Relaxed crystal structures

Ca2BeF6 (C2/c), relaxed in r2SCAN+rVV10:
{"group": "C2/c", "cell": {"a": 13.174, "b": 4.198, "c": 7.831, "beta": 108.08}, "sites": [["Ca", "8f", 0.1557, 0.4798, 0.0772], ["Be", "4e", 0, 0.0211, 0.25], ["F", "8f", 0.2385, 0.9662, 0.1194], ["F", "8f", 0.998, 0.2516, 0.0938], ["F", "8f", 0.0998, 0.812, 0.2998]]}

Ca3Be2F10 (P-1), relaxed in r2SCAN+rVV10:
{"group": "P-1", "cell": {"a": 5.164, "b": 7.094, "c": 6.09, "alpha": 80.23, "beta": 65.05, "gamma": 61.92}, "sites": [["Ca", "1a", 0, 0, 0], ["Ca", "2i", 0.6203, 0.6453, 0.2232], ["Be", "2i", 0.1784, 0.194, 0.3801], ["F", "2i", 0.2465, 0.1533, 0.6112], ["F", "2i", 0.2124, 0.9914, 0.2734], ["F", "2i", 0.8232, 0.3767, 0.4646], ["F", "2i", 0.4282, 0.2508, 0.1631], ["F", "2i", -0.0774, 0.3376, 0.0156]]}

CaBeF4 (I41/a), relaxed in r2SCAN+rVV10:
{"group": "I4_1/a", "origin": 2, "cell": {"a": 4.817, "c": 11.04}, "sites": [["Be", "4a", 0, 0.25, 0.125], ["Ca", "4b", 0, 0.25, 0.625], ["F", "16f", 0.126, 0.0049, 0.1996]]}

Ca2AlF7 (C2/m), relaxed in r2SCAN+rVV10:
{"group": "C2/m", "cell": {"a": 10.313, "b": 6.903, "c": 7.614, "beta": 110.69}, "sites": [["Ca", "4i", -0.0088, 0, 0.759], ["Ca", "4i", 0.6432, 0, 0.7629], ["Al", "4i", 0.3021, 0, 0.7054], ["F", "8j", 0.1684, 0.1779, 0.698], ["F", "8j", 0.4326, 0.1778, 0.7047], ["F", "4i", 0.3604, 0, 0.9515], ["F", "4i", 0.2384, 0, 0.4516], ["F", "4i", 0.8649, 0, 0.942]]}

Ca2YF7 (C2), relaxed in r2SCAN+rVV10:
{"group": "C2", "cell": {"a": 12.499, "b": 5.197, "c": 7.844, "beta": 108.41}, "sites": [["Ca", "4c", 0.163, 0, 0.0807], ["Ca", "4c", -0.0021, 0.5043, 0.2502], ["Y", "4c", 0.8373, -0.0261, 0.4139], ["F", "2a", 0, 0.2563, 0], ["F", "2a", 0, 0.7468, 0], ["F", "4c", 0.8332, 0.2452, 0.1686], ["F", "4c", 0.8207, 0.7562, 0.1492], ["F", "4c", 0.1762, 0.2425, 0.3405], ["F", "4c", 0.1832, 0.7391, 0.3268], ["F", "4c", 0.0039, -0.0122, 0.3471], ["F", "4c", 0.8963, 0.5459, 0.4501]]}

Ca2(BF4)F3 (C2/m), relaxed in r2SCAN+rVV10:
{"group": "C2/m", "cell": {"a": 11.869, "b": 5.534, "c": 10.776, "beta": 129.23}, "sites": [["Ca", "4i", 0.187, 0, 0.0518], ["Ca", "4i", 0.5584, 0, 0.2124], ["B", "4i", 0.2723, 0, 0.401], ["F", "4g", 0, 0.2555, 0], ["F", "8j", 0.8796, 0.2595, 0.1436], ["F", "8j", 0.2502, 0.2045, 0.3074], ["F", "4i", 0.1702, 0, 0.4233], ["F", "4i", 0.4109, 0, 0.5468]]}
